Relaxed surfaces of Ni4Ti2Li5GaO12 (C2)

Miller indices refer to the conventional cell with roughly a = 5.0 Å, b = 8.9 Å, c = 9.5 Å, beta = 100.6°. A slab's termination, or an adsorbate's site, needn't be the most stable one. Unless it was free, the lattice is the bulk crystal's, which may come from another functional.

A (101) slab (6 Ga, 30 Li, 24 Ni, 72 O and 12 Ti atoms, net moment 24 μB), relaxed in r2SCAN:
144
Lattice="8.8549 0 0 0 11.5643 0 0 0 25.0404" pbc="T T F"
O 5.713 0.059 7.332
Li 1.358 1.455 7.335
O 3.048 2.93 7.306
O 5.814 2.903 7.327
O 3.075 5.924 7.346
O 5.851 5.915 7.34
Li 1.41 7.25 7.328
O 3.191 8.728 7.299
Li 1.389 10.274 7.342
O 8.744 0.044 7.426
O 3.094 0.096 7.378
Li 7.389 1.477 7.357
Ni 1.502 4.398 7.396
Ni 7.384 4.413 7.39
O 0.03 5.735 7.372
Li 7.496 7.221 7.354
O 5.774 8.804 7.353
Ni 7.324 10.218 7.423
O 0.001 3.019 7.518
Ni 4.447 4.399 7.467
O 8.812 8.75 7.511
Ga 4.405 10.222 7.55
Ti 4.416 1.638 7.589
Ti 4.45 7.328 7.571
Ga 8.828 0.093 9.334
Ti 0.024 8.729 9.334
Ni 2.87 0.121 9.442
O 4.384 1.582 9.412
Ti 0.011 2.994 9.435
O 1.448 4.392 9.426
O 7.427 4.399 9.413
Ni 0.013 5.872 9.413
Ni 2.915 5.875 9.433
Ni 5.968 5.872 9.434
O 4.45 7.314 9.404
O 1.446 7.376 9.445
O 7.489 10.207 9.447
Li 5.974 0.109 9.477
O 1.338 1.535 9.453
O 7.495 1.564 9.485
Li 2.922 3.03 9.502
Li 5.934 3.02 9.487
O 4.436 4.519 9.501
O 7.442 7.362 9.465
Li 2.877 8.842 9.458
Li 5.992 8.837 9.474
O 1.353 10.239 9.451
O 4.382 10.243 9.51
O 3.089 0.15 11.472
O 5.762 0.172 11.494
Li 1.515 1.582 11.477
Ni 7.324 1.584 11.495
O 3.089 3.033 11.511
O 5.762 3.014 11.505
O 8.812 3.034 11.451
Li 1.475 4.469 11.494
Li 7.374 4.471 11.5
O 3.017 5.88 11.466
O 5.851 5.871 11.481
Ni 1.509 7.372 11.489
Ni 4.433 7.368 11.538
Ni 7.361 7.37 11.49
O 0.007 8.749 11.457
O 3.017 8.862 11.505
O 5.849 8.869 11.497
Li 1.451 10.243 11.457
Ti 4.438 10.23 11.495
Li 7.4 10.232 11.464
O 8.816 0.131 11.563
Ga 4.416 1.589 11.593
Ti 4.443 4.517 11.591
O 0.006 5.959 11.583
Ti 0.016 0.135 13.449
Ga 8.844 3.062 13.447
Li 2.946 0.18 13.54
Li 5.903 0.183 13.547
O 1.334 1.637 13.535
O 7.517 1.618 13.53
Ni 2.896 3.067 13.545
O 1.334 4.48 13.547
O 4.389 4.521 13.478
Ti 0.01 5.986 13.546
O 1.422 7.347 13.543
O 7.444 7.353 13.535
Ni 0.005 8.847 13.502
O 4.433 10.257 13.458
O 4.385 1.618 13.589
Li 5.942 3.069 13.563
O 7.516 4.501 13.568
Li 2.972 5.984 13.576
Li 5.878 5.973 13.583
O 4.434 7.466 13.583
Ni 2.933 8.845 13.55
Ni 5.937 8.844 13.552
O 1.423 10.344 13.559
O 7.444 10.336 13.574
O 0.008 0.132 15.54
Li 7.349 1.622 15.538
O 8.809 5.972 15.531
O 2.999 0.252 15.627
O 5.875 0.259 15.614
Li 1.507 1.631 15.554
Ti 4.438 1.657 15.605
O 3.068 3.088 15.556
O 5.765 3.117 15.588
O 8.811 3.07 15.629
Li 1.547 4.542 15.563
Ni 7.298 4.531 15.598
O 3.062 6.009 15.593
O 5.78 5.977 15.589
Li 1.565 7.379 15.567
Li 7.305 7.374 15.582
O 5.874 8.84 15.595
O 0.023 8.902 15.637
O 3.015 8.854 15.575
Ni 1.541 10.344 15.606
Ni 4.44 10.344 15.627
Ni 7.343 10.341 15.608
Ga 4.401 4.559 15.707
Ti 4.452 7.486 15.706
O 4.428 1.632 17.522
Ti 8.844 3.014 17.451
Ga 8.832 5.994 17.491
O 4.385 7.465 17.53
Ti 0.023 8.888 17.47
Ni 0.02 0.253 17.574
Ni 5.93 0.254 17.644
O 4.316 4.607 17.615
Ni 2.896 5.997 17.617
Ni 2.957 0.238 17.651
O 1.386 1.749 17.714
O 7.476 1.722 17.734
Li 2.962 3.174 17.683
Li 5.786 3.196 17.705
O 1.285 4.592 17.709
O 7.522 4.555 17.662
Li 5.817 5.942 17.699
O 1.346 7.412 17.688
O 7.619 7.488 17.741
Li 3.069 8.995 17.686
Li 5.838 8.966 17.712
O 1.423 10.301 17.701
O 7.502 10.292 17.694
O 4.458 10.481 17.668

A (13-3) slab (5 Ga, 25 Li, 20 Ni, 60 O and 10 Ti atoms, net moment 20 μB), relaxed in r2SCAN with the first 24 atoms held:
120
Lattice="8.748 0 0 -2.7584 11.5489 0 0 0 23.1704" pbc="T T F"
O 5.927 0.015 11.539
O 5.881 2.919 11.504
O 2.931 5.763 11.481
Li 4.463 7.237 11.543
O 0.075 8.624 11.484
Ti 4.579 10.121 11.544
Ni 1.477 1.472 11.555
Ni 4.41 1.489 11.579
Ni 7.34 1.502 11.597
O 0.103 2.987 11.584
O 2.89 2.959 11.613
Ti 1.469 4.392 11.595
Li 4.428 4.392 11.587
Li 7.348 4.388 11.586
O 0.146 5.805 11.606
Ga -1.339 7.267 11.584
Ni 1.602 7.292 11.618
O 5.954 8.759 11.603
Li -1.279 10.137 11.575
Li 1.632 10.14 11.575
O 5.95 11.544 11.566
O 2.941 0.046 11.651
O 6.002 5.904 11.66
O 3.115 8.76 11.69
O 2.784 2.739 7.344
O -0.029 5.542 7.311
O 3.163 8.55 7.305
Li 4.4 1.345 7.379
Li 7.228 1.357 7.445
O 0.08 2.796 7.409
Li 4.378 4.276 7.444
O 5.876 5.817 7.426
Li -1.298 7.127 7.399
Li 1.531 7.115 7.374
O 5.866 8.578 7.391
Ni 1.637 10.047 7.447
O 3.038 11.416 7.438
O -2.699 11.528 7.424
O 0.04 11.523 7.417
Ni 1.488 4.294 7.521
Ga 7.332 4.343 7.541
O 0.129 8.629 7.534
Ni -1.359 10.021 7.462
Ni 4.502 10.1 7.48
Ti 1.467 1.483 7.612
O 5.977 2.998 7.558
O 3.036 5.79 7.561
Ti 4.527 7.254 7.584
O 4.43 7.182 9.447
Ti 0.178 8.598 9.436
O 1.464 1.433 9.475
O 4.428 1.511 9.506
Li 2.971 2.92 9.549
Ti 5.808 2.889 9.507
O 4.472 4.341 9.539
O 7.27 4.287 9.484
Li 0.041 5.733 9.469
Ga 2.978 5.75 9.499
O 1.563 7.261 9.536
Li 6.021 8.697 9.537
O 1.541 10.046 9.483
O -1.236 10.09 9.472
Ni 0.188 11.546 9.51
Ni 3.056 11.533 9.466
Ni 5.979 11.538 9.495
O 7.236 1.484 9.551
Li -0.026 2.92 9.553
O 1.575 4.395 9.59
Ni 5.944 5.808 9.563
O -1.291 7.274 9.611
Li 3.033 8.682 9.557
O 4.531 10.095 9.571
O -1.391 7.247 13.549
O 4.503 10.136 13.526
Li 0.048 0.085 13.593
Ti 2.99 0.082 13.615
Li 5.858 0.058 13.621
O 1.581 1.491 13.609
O 4.368 1.471 13.646
Ni 5.87 2.976 13.642
O 1.53 4.42 13.565
Li 0.042 5.834 13.635
Li 3.045 5.848 13.618
Li 0.118 8.754 13.569
O 7.342 1.53 13.697
Ni 0.07 2.983 13.672
Ni 3.001 2.997 13.691
O 7.297 4.431 13.679
O 4.516 4.486 13.666
Ti 5.884 5.915 13.722
O 4.547 7.304 13.681
O 1.659 7.363 13.693
Ga 3.115 8.768 13.67
Ni 6.034 8.788 13.698
O 1.614 10.232 13.667
O -1.216 10.264 13.698
Ti 7.307 1.443 15.566
O 5.944 5.884 15.618
Ti 1.534 7.257 15.56
O 3.035 8.749 15.6
Ga -1.414 10.343 15.633
Li 1.55 1.686 15.743
O 0 3.008 15.724
O 6.016 2.994 15.74
O 3.014 3.114 15.719
Ni 1.557 4.435 15.668
Ni 4.422 4.487 15.712
Ni 7.415 4.495 15.693
O 0.189 5.95 15.736
Ni 1.688 10.245 15.696
Li 4.548 10.164 15.733
O 0.09 11.509 15.661
O -0.006 0.223 15.788
O 5.962 0.222 15.794
Li 4.418 1.679 15.778
Li -1.31 7.439 15.767
Li 4.554 7.406 15.783
O 6.167 8.94 15.754
O 2.927 5.96 15.856
O 0.365 8.71 15.881
